Relaxed structures from a DFT study of a free-standing (-111) film of 6 cation layers cut from monoclinic (P21/c) HfO2; bare, doped with 1 N for O and 1 F for O per 44 Å² cell

They can include metastable forms, forms that only their symmetry keeps from distorting, and reference structures, such as a clean host or a free molecule. Many lattices were held, and may come from another functional. Learned potentials proposed many of the starting structures, and made any amorphous part.

A film (1 F, 24 Hf, 1 N and 46 O atoms), relaxed in r2SCAN+rVV10:
72
Lattice="6.6928 0 0 3.2212 6.5086 0 0 0 32.2" pbc="T T F"
O 8.476 4.328 6.992
O 5.52 3.477 7.429
O 0.294 0.134 7.547
O 3.377 2.306 7.893
Hf 3.539 4.418 7.88
Hf 5.365 1.533 8.151
O 7.222 6.455 8.175
Hf 2.074 0.825 8.439
Hf 7.124 4.4 8.423
O 7.313 2.265 8.931
O 5.131 5.351 9.14
O 2.358 4.499 9.485
O 5.116 1.838 10.11
O 2.356 1.107 10.489
O 6.866 4.19 10.719
Hf 7.069 2.026 11.033
O 3.41 6.492 11.154
Hf 5.355 5.565 11.262
Hf 8.809 4.933 11.462
O 4.059 4.031 11.61
Hf 3.847 2.012 11.736
O 7.31 6.348 12.022
O 1.888 2.907 12.243
O 5.773 2.125 12.606
O 5.141 6.025 13.271
O 9.044 5.207 13.644
O 3.615 1.792 13.866
Hf 7.071 6.113 14.161
O 6.872 4.086 14.277
Hf 2.118 3.205 14.429
Hf 5.581 2.534 14.606
O 0.827 1.649 14.744
Hf 3.853 6.127 14.849
O 4.087 3.946 15.165
O 5.349 0.527 15.376
O 5.788 6.221 15.749
O 1.912 3.636 16.41
O 5.826 2.82 16.79
O 3.616 5.915 16.998
Hf 3.849 3.732 17.313
O 3.654 1.7 17.424
Hf 5.592 0.815 17.558
Hf 2.364 0.143 17.732
O 7.52 5.772 17.877
Hf 7.33 3.746 18.003
O 0.865 1.556 18.305
O 5.352 4.65 18.522
O 2.56 3.838 18.881
O 5.401 1.198 19.566
O 2.593 0.433 19.918
O 7.088 3.511 20.152
Hf 7.326 1.334 20.427
O 3.654 5.829 20.598
Hf 5.58 4.92 20.703
Hf 2.354 4.278 20.916
O 4.288 3.354 20.962
Hf 4.1 1.329 21.134
O 7.516 5.679 21.441
O 2.127 2.205 21.68
O 6.05 1.548 22.065
O 5.402 5.226 22.732
N 2.541 4.502 23.033
O 3.872 1.06 23.257
Hf 7.392 5.4 23.622
Hf 2.397 2.515 23.736
Hf 5.817 1.797 24.032
O 1.089 0.951 24.197
O 7.166 3.385 24.168
Hf 4.03 5.35 24.201
O 4.19 3.212 24.67
O 8.835 6.373 24.796
F 5.934 5.52 25.208

A film (1 F, 24 Hf, 1 N and 46 O atoms), relaxed in r2SCAN+rVV10:
72
Lattice="6.6928 0 0 3.2212 6.5086 0 0 0 32.2" pbc="T T F"
O 8.475 4.33 6.996
O 5.519 3.479 7.432
O 0.293 0.135 7.55
O 3.376 2.307 7.895
Hf 3.538 4.419 7.884
Hf 5.363 1.535 8.153
O 7.221 6.457 8.177
Hf 2.073 0.826 8.442
Hf 7.123 4.402 8.426
O 7.312 2.267 8.933
O 5.13 5.352 9.144
O 2.357 4.501 9.489
O 5.115 1.84 10.111
O 2.355 1.108 10.491
O 6.864 4.193 10.722
Hf 7.069 2.029 11.034
O 3.41 6.494 11.157
Hf 5.353 5.567 11.267
Hf 8.807 4.936 11.465
O 4.058 4.032 11.613
Hf 3.846 2.013 11.738
O 7.308 6.35 12.026
O 1.887 2.909 12.244
O 5.773 2.128 12.606
O 5.14 6.026 13.277
O 9.043 5.209 13.647
O 3.614 1.794 13.868
Hf 7.069 6.115 14.168
O 6.871 4.088 14.283
Hf 2.117 3.207 14.428
Hf 5.582 2.531 14.605
O 0.826 1.651 14.741
Hf 3.85 6.132 14.856
O 4.09 3.947 15.164
O 5.348 0.529 15.38
O 5.786 6.227 15.758
O 1.917 3.634 16.409
O 5.823 2.82 16.789
O 3.614 5.914 17.003
Hf 3.856 3.733 17.301
O 3.658 1.703 17.438
Hf 5.591 0.815 17.581
Hf 2.366 0.147 17.742
O 7.519 5.769 17.884
Hf 7.318 3.743 17.991
O 0.875 1.56 18.298
O 5.347 4.654 18.521
O 2.562 3.843 18.872
O 5.414 1.186 19.581
O 2.598 0.434 19.951
O 7.084 3.51 20.12
Hf 7.328 1.331 20.432
O 3.653 5.816 20.58
Hf 5.583 4.919 20.703
Hf 2.36 4.261 20.853
O 4.294 3.361 20.987
Hf 4.101 1.331 21.2
O 7.539 5.627 21.453
O 2.111 2.275 21.677
O 6.107 1.525 22.072
O 5.351 5.312 22.714
O 2.582 4.533 23.001
N 3.882 1.091 23.293
Hf 7.367 5.479 23.599
Hf 2.417 2.473 23.75
Hf 5.787 1.811 24.026
O 7.135 3.436 24.006
Hf 4.064 5.393 24.233
O 1.103 1.008 24.329
O 4.142 3.333 24.71
O 8.896 6.308 24.762
F 5.938 5.536 25.204

A film (1 F, 24 Hf, 1 N and 46 O atoms), relaxed in r2SCAN+rVV10:
72
Lattice="6.6928 0 0 3.2212 6.5086 0 0 0 32.2" pbc="T T F"
O 8.477 4.323 7.012
O 5.521 3.474 7.449
O 0.295 0.131 7.566
O 3.378 2.304 7.918
Hf 3.539 4.415 7.901
Hf 5.365 1.53 8.17
O 7.222 6.452 8.19
Hf 7.125 4.398 8.443
Hf 2.074 0.821 8.459
O 7.313 2.262 8.951
O 5.132 5.348 9.161
O 2.357 4.501 9.505
O 5.117 1.831 10.129
O 2.356 1.101 10.509
O 6.866 4.186 10.74
Hf 7.07 2.022 11.052
O 3.411 6.488 11.178
Hf 5.355 5.56 11.284
Hf 8.808 4.929 11.483
O 4.058 4.025 11.627
Hf 3.847 2.007 11.755
O 7.31 6.343 12.044
O 1.888 2.903 12.261
O 5.773 2.123 12.623
O 5.142 6.014 13.294
O 9.044 5.2 13.665
O 3.615 1.785 13.885
Hf 7.07 6.107 14.185
O 6.873 4.079 14.303
Hf 2.118 3.199 14.447
Hf 5.583 2.523 14.623
O 0.827 1.642 14.755
Hf 3.853 6.122 14.872
O 4.091 3.938 15.183
O 5.35 0.52 15.398
O 5.788 6.221 15.775
O 1.916 3.62 16.429
O 5.827 2.807 16.807
O 3.616 5.906 17.019
Hf 3.857 3.722 17.321
O 3.658 1.693 17.456
Hf 5.594 0.803 17.591
Hf 2.364 0.137 17.762
O 7.522 5.759 17.901
Hf 7.321 3.731 18.016
O 0.869 1.546 18.333
O 5.351 4.641 18.537
O 2.562 3.835 18.889
O 5.405 1.19 19.594
O 2.602 0.421 19.956
O 7.09 3.5 20.155
Hf 7.324 1.325 20.478
O 3.652 5.813 20.603
Hf 5.586 4.917 20.728
Hf 2.363 4.247 20.88
O 4.294 3.353 20.981
Hf 4.108 1.329 21.17
O 7.547 5.638 21.463
O 2.14 2.235 21.698
O 6.053 1.53 22.1
O 5.375 5.294 22.729
O 2.576 4.509 22.996
O 3.853 1.014 23.248
Hf 7.382 5.407 23.614
Hf 2.429 2.462 23.818
O 7.196 3.409 24.024
Hf 5.797 1.828 24.096
Hf 4.074 5.297 24.27
O 1.126 0.999 24.424
N 4.194 3.227 24.697
O 8.864 6.308 24.724
F 6.003 5.548 25.188

A film (1 F, 24 Hf, 1 N and 46 O atoms), relaxed in r2SCAN+rVV10:
72
Lattice="6.6928 0 0 3.2212 6.5086 0 0 0 32.2" pbc="T T F"
O 8.452 4.327 6.984
O 5.497 3.475 7.422
O 0.27 0.133 7.539
O 3.354 2.305 7.886
Hf 3.516 4.417 7.873
Hf 5.341 1.532 8.144
O 7.199 6.454 8.167
Hf 2.05 0.824 8.432
Hf 7.101 4.399 8.415
O 7.289 2.264 8.924
O 5.107 5.35 9.132
O 2.334 4.499 9.477
O 5.093 1.836 10.103
O 2.332 1.105 10.482
O 6.842 4.189 10.712
Hf 7.046 2.025 11.026
O 3.386 6.491 11.147
Hf 5.33 5.563 11.254
Hf 8.784 4.93 11.453
O 4.034 4.028 11.598
Hf 3.823 2.011 11.729
O 7.287 6.346 12.015
O 1.864 2.905 12.236
O 5.75 2.126 12.6
O 5.117 6.019 13.261
O 9.021 5.2 13.636
O 3.591 1.79 13.858
Hf 7.049 6.11 14.152
O 6.851 4.082 14.281
Hf 2.095 3.201 14.423
Hf 5.558 2.527 14.602
O 7.497 1.645 14.732
Hf 3.826 6.125 14.84
O 4.066 3.942 15.164
O 5.325 0.523 15.367
O 5.762 6.22 15.733
O 1.895 3.617 16.411
O 5.808 2.807 16.786
O 3.592 5.917 16.989
Hf 3.826 3.726 17.307
O 3.631 1.698 17.423
Hf 5.568 0.811 17.576
Hf 2.337 0.137 17.71
O 7.494 5.759 17.853
Hf 7.305 3.734 17.991
O 0.855 1.551 18.326
O 5.322 4.639 18.507
O 2.55 3.871 18.896
O 5.368 1.205 19.567
O 2.601 0.37 19.87
O 7.042 3.521 20.123
Hf 7.336 1.332 20.462
Hf 5.627 4.986 20.677
O 3.666 5.802 20.681
F 4.339 3.349 20.833
Hf 2.262 4.261 20.909
Hf 4.07 1.214 21.167
O 7.508 5.66 21.415
N 2.213 2.24 21.604
O 5.975 1.625 22.035
O 5.398 5.092 22.691
O 2.53 4.477 23.017
O 3.865 0.937 23.274
Hf 2.375 2.432 23.653
Hf 7.243 5.355 23.855
O 1.068 0.886 24.034
Hf 5.796 1.726 24.025
O 7.202 3.298 24.172
Hf 4.124 5.331 24.259
O 4.187 3.13 24.547
O 8.873 6.296 24.805
O 5.852 5.48 25.216

A film (1 F, 24 Hf, 1 N and 46 O atoms), relaxed in r2SCAN+rVV10:
72
Lattice="6.6928 0 0 3.2212 6.5086 0 0 0 32.2" pbc="T T F"
O 8.478 4.327 6.98
O 5.522 3.477 7.418
O 0.296 0.134 7.535
O 3.379 2.308 7.885
Hf 3.541 4.419 7.869
Hf 5.366 1.534 8.139
O 7.223 6.456 8.158
Hf 2.076 0.826 8.427
Hf 7.127 4.401 8.41
O 7.315 2.266 8.92
O 5.133 5.351 9.127
O 2.358 4.506 9.474
O 5.118 1.833 10.098
O 2.358 1.104 10.476
O 6.868 4.189 10.707
Hf 7.071 2.025 11.023
Hf 5.358 5.562 11.244
O 3.414 6.491 11.152
Hf 8.811 4.931 11.454
O 4.06 4.029 11.592
Hf 3.848 2.01 11.726
O 7.311 6.346 12.011
O 1.89 2.905 12.232
O 5.772 2.132 12.592
O 5.151 6.002 13.259
O 9.042 5.203 13.641
O 3.617 1.785 13.856
Hf 7.065 6.108 14.153
O 6.873 4.083 14.277
Hf 2.117 3.198 14.429
Hf 5.581 2.54 14.594
O 0.819 1.637 14.713
Hf 3.872 6.114 14.834
O 4.082 3.935 15.16
O 5.349 0.521 15.375
O 5.793 6.238 15.746
O 1.903 3.585 16.411
O 5.817 2.792 16.772
O 3.611 5.891 16.965
Hf 3.827 3.711 17.327
Hf 5.589 0.775 17.463
O 3.66 1.682 17.471
Hf 2.341 0.128 17.767
O 7.526 5.763 17.865
Hf 7.311 3.727 18.02
O 0.779 1.502 18.343
O 5.345 4.638 18.488
O 2.532 3.851 18.88
F 5.319 1.165 19.556
O 2.61 0.389 19.893
O 7.047 3.465 20.118
Hf 0.697 1.34 20.538
O 3.636 5.821 20.603
Hf 5.558 4.889 20.735
O 4.303 3.304 20.904
Hf 2.331 4.226 20.952
Hf 3.986 1.287 21.264
O 7.503 5.626 21.449
N 2.127 2.198 21.72
O 5.986 1.505 22.05
O 5.344 5.244 22.715
O 2.552 4.486 23.06
O 3.85 0.998 23.315
Hf 2.364 2.475 23.756
Hf 7.253 5.391 23.81
Hf 5.793 1.751 24.047
O 7.159 3.343 24.1
O 1.068 0.958 24.239
Hf 4.139 5.373 24.321
O 4.193 3.163 24.618
O 8.856 6.321 24.802
O 5.891 5.49 25.22

A film (1 F, 24 Hf, 1 N and 46 O atoms), relaxed in r2SCAN+rVV10:
72
Lattice="6.6928 0 0 3.2212 6.5086 0 0 0 32.2" pbc="T T F"
O 8.492 4.327 6.975
O 5.536 3.478 7.411
O 0.31 0.132 7.527
O 3.393 2.307 7.876
Hf 3.554 4.418 7.865
Hf 5.379 1.534 8.129
O 7.236 6.455 8.148
Hf 2.09 0.822 8.417
Hf 7.139 4.402 8.405
O 7.329 2.265 8.908
O 5.147 5.351 9.123
O 2.372 4.502 9.47
O 5.132 1.834 10.087
O 2.372 1.105 10.467
O 6.881 4.191 10.702
Hf 7.09 2.027 11.005
O 3.428 6.492 11.14
Hf 5.37 5.564 11.248
Hf 8.824 4.934 11.449
O 4.074 4.028 11.59
Hf 3.858 2.011 11.713
O 7.326 6.348 12.01
O 1.901 2.907 12.224
O 5.79 2.128 12.571
O 5.157 6.015 13.257
O 9.065 5.199 13.633
O 3.631 1.798 13.844
Hf 7.082 6.115 14.157
O 6.894 4.085 14.283
Hf 2.132 3.211 14.42
Hf 5.608 2.51 14.558
O 0.847 1.651 14.697
Hf 3.87 6.143 14.841
O 4.124 3.944 15.135
O 5.37 0.531 15.346
O 5.8 6.239 15.737
O 1.96 3.605 16.423
O 5.844 2.804 16.735
O 3.628 5.9 16.987
Hf 3.934 3.719 17.201
O 3.677 1.718 17.442
Hf 5.605 0.796 17.601
Hf 2.376 0.146 17.755
O 7.554 5.734 17.837
Hf 7.266 3.719 17.964
O 0.906 1.58 18.275
O 5.356 4.619 18.447
F 2.623 3.896 18.848
O 5.414 1.21 19.542
O 2.636 0.369 19.861
O 7.167 3.554 20.043
Hf 0.671 1.339 20.48
O 3.675 5.813 20.577
Hf 5.603 4.917 20.735
O 4.325 3.354 20.869
Hf 2.366 4.255 21.054
Hf 4.082 1.311 21.171
O 7.529 5.64 21.484
N 2.164 2.218 21.671
O 6.04 1.55 22.054
O 5.357 5.261 22.713
O 2.587 4.505 23.058
O 3.9 1.018 23.284
Hf 2.398 2.454 23.713
Hf 7.276 5.423 23.808
Hf 5.819 1.777 24.04
O 7.193 3.366 24.058
O 1.099 0.975 24.246
Hf 4.171 5.387 24.333
O 4.216 3.183 24.604
O 8.89 6.333 24.794
O 5.921 5.512 25.225

A film (1 F, 24 Hf, 1 N and 46 O atoms), relaxed in r2SCAN+rVV10:
72
Lattice="6.6928 0 0 3.2212 6.5086 0 0 0 32.2" pbc="T T F"
O 8.469 4.346 6.996
O 5.512 3.497 7.433
O 0.287 0.152 7.549
O 3.369 2.325 7.898
Hf 3.531 4.437 7.886
Hf 5.356 1.552 8.151
O 7.214 6.474 8.173
Hf 2.066 0.843 8.441
Hf 7.116 4.42 8.427
O 7.305 2.284 8.931
O 5.123 5.37 9.146
O 2.349 4.521 9.491
O 5.108 1.855 10.109
O 2.347 1.124 10.49
O 6.857 4.209 10.722
Hf 7.063 2.045 11.032
O 0.183 0.002 11.161
Hf 5.347 5.582 11.267
Hf 8.799 4.953 11.469
O 4.051 4.049 11.615
Hf 3.837 2.029 11.735
O 7.3 6.366 12.028
O 1.879 2.926 12.245
O 5.764 2.142 12.599
O 5.137 6.037 13.28
O 9.035 5.226 13.651
O 3.604 1.809 13.865
Hf 7.06 6.133 14.176
O 6.863 4.104 14.277
Hf 2.106 3.224 14.434
Hf 5.568 2.551 14.592
O 7.509 1.666 14.743
Hf 3.849 6.141 14.853
O 4.074 3.958 15.166
O 5.343 0.547 15.384
O 5.792 6.25 15.776
O 1.904 3.66 16.42
O 5.801 2.847 16.754
O 3.589 5.901 16.983
Hf 3.843 3.75 17.318
O 3.675 1.705 17.494
Hf 5.673 0.903 17.551
Hf 2.286 0.204 17.764
F 7.562 5.778 17.836
Hf 7.332 3.61 18.033
N 0.847 1.576 18.304
O 5.414 4.67 18.488
O 2.544 3.967 18.877
O 5.376 1.06 19.573
O 2.611 0.376 19.924
O 7.09 3.488 20.172
Hf 7.322 1.291 20.425
Hf 5.592 4.883 20.728
O 3.669 5.794 20.664
O 4.281 3.308 20.918
Hf 2.352 4.253 20.924
Hf 4.108 1.272 21.152
O 7.535 5.621 21.484
O 2.136 2.194 21.68
O 6.031 1.54 22.061
O 5.372 5.19 22.719
O 2.572 4.43 23.043
O 3.858 1.008 23.255
Hf 2.408 2.452 23.741
Hf 7.274 5.379 23.78
Hf 5.814 1.747 24.028
O 7.199 3.327 24.104
O 1.1 0.943 24.192
Hf 4.165 5.357 24.305
O 4.186 3.139 24.643
O 8.881 6.313 24.758
O 5.912 5.487 25.204

A film (1 F, 24 Hf, 1 N and 46 O atoms), relaxed in r2SCAN+rVV10:
72
Lattice="6.6928 0 0 3.2212 6.5086 0 0 0 32.3" pbc="T T F"
O 8.493 4.349 7.02
O 5.533 3.505 7.46
O 0.309 0.169 7.58
Hf 3.552 4.453 7.916
O 3.393 2.349 7.97
Hf 5.38 1.563 8.179
O 7.226 6.489 8.166
Hf 7.138 4.436 8.45
Hf 2.087 0.855 8.479
O 7.326 2.299 8.967
O 5.148 5.383 9.175
O 2.356 4.568 9.511
O 5.141 1.829 10.145
O 2.367 1.131 10.531
O 6.879 4.211 10.758
Hf 7.076 2.05 11.07
O 0.205 0.011 11.213
Hf 5.366 5.584 11.307
Hf 8.82 4.967 11.497
O 4.058 4.043 11.605
Hf 3.88 2.025 11.767
O 7.318 6.365 12.066
O 1.902 2.928 12.29
O 5.788 2.183 12.647
O 5.147 5.976 13.319
O 9.05 5.196 13.677
O 3.624 1.793 13.88
Hf 7.062 6.114 14.223
Hf 2.13 3.185 14.384
O 6.897 4.089 14.394
Hf 5.574 2.538 14.69
O 0.843 1.657 14.756
Hf 3.854 6.13 14.916
O 4.012 3.91 15.265
O 5.358 0.534 15.392
O 5.771 6.266 15.784
F 1.846 3.57 16.46
O 5.864 2.781 16.811
O 3.594 5.89 17.023
O 3.665 1.709 17.526
Hf 3.922 3.756 17.476
Hf 5.575 0.796 17.645
Hf 2.364 0.093 17.828
O 7.545 5.719 17.806
Hf 7.217 3.724 18.182
O 0.851 1.526 18.377
N 5.366 4.623 18.624
O 2.511 3.872 18.936
O 5.397 1.136 19.643
O 2.592 0.427 20.004
O 7.094 3.439 20.264
Hf 0.633 1.276 20.527
O 3.636 5.785 20.704
Hf 5.573 4.877 20.776
Hf 2.347 4.238 21.003
O 4.274 3.306 21.077
Hf 4.098 1.268 21.234
O 7.52 5.614 21.521
O 2.12 2.185 21.78
O 6.048 1.478 22.146
O 5.342 5.291 22.788
O 2.557 4.446 23.116
O 3.855 1.024 23.328
Hf 2.398 2.466 23.827
Hf 7.253 5.395 23.844
Hf 5.802 1.756 24.111
O 7.17 3.343 24.116
O 1.094 0.98 24.354
Hf 4.156 5.379 24.382
O 4.178 3.155 24.715
O 8.865 6.323 24.828
O 5.909 5.477 25.28

A film (1 F, 24 Hf, 1 N and 46 O atoms), relaxed in r2SCAN+rVV10:
72
Lattice="6.6928 0 0 3.2212 6.5086 0 0 0 32.2" pbc="T T F"
O 8.518 4.308 6.977
O 5.56 3.462 7.417
O 0.336 0.123 7.535
O 3.42 2.3 7.909
Hf 3.578 4.407 7.869
Hf 5.408 1.518 8.136
O 7.258 6.444 8.141
Hf 2.114 0.812 8.434
Hf 7.165 4.389 8.409
O 7.352 2.253 8.921
O 5.174 5.339 9.133
O 2.388 4.509 9.466
O 5.169 1.793 10.103
O 2.389 1.095 10.485
O 6.903 4.163 10.711
Hf 7.103 2.01 11.027
O 3.451 6.477 11.159
Hf 5.388 5.543 11.259
Hf 8.843 4.925 11.448
O 4.087 4.004 11.573
Hf 3.903 1.983 11.722
O 7.332 6.316 11.999
O 1.933 2.889 12.247
O 5.821 2.138 12.615
O 5.172 5.957 13.282
O 9.047 5.201 13.61
O 3.646 1.703 13.811
Hf 7.097 6.076 14.163
Hf 2.173 3.134 14.343
O 6.934 4.05 14.37
Hf 5.59 2.519 14.638
O 0.887 1.615 14.831
Hf 3.879 6.025 14.867
N 4.017 3.862 15.235
O 5.368 0.49 15.412
O 5.82 6.19 15.777
F 1.84 3.544 16.48
O 5.87 2.779 16.871
O 3.636 5.878 17.071
Hf 3.947 3.703 17.322
O 3.662 1.681 17.484
Hf 5.618 0.763 17.574
Hf 2.391 0.118 17.739
O 7.534 5.709 17.869
Hf 7.281 3.705 18.147
O 0.898 1.531 18.354
O 5.38 4.616 18.583
O 2.542 3.839 18.896
O 5.429 1.132 19.595
O 2.615 0.377 19.967
O 7.085 3.45 20.21
Hf 0.658 1.264 20.467
O 3.67 5.771 20.64
Hf 5.598 4.884 20.77
Hf 2.376 4.227 20.928
O 4.307 3.303 21.016
Hf 4.132 1.259 21.164
O 7.554 5.603 21.488
O 2.148 2.186 21.709
O 6.077 1.47 22.092
O 5.373 5.271 22.741
O 2.595 4.442 23.066
O 3.884 1.017 23.27
Hf 2.432 2.461 23.76
Hf 7.297 5.391 23.791
Hf 5.834 1.752 24.053
O 7.202 3.337 24.055
O 1.126 0.971 24.289
Hf 4.184 5.371 24.339
O 4.21 3.147 24.661
O 8.898 6.318 24.784
O 5.942 5.472 25.223
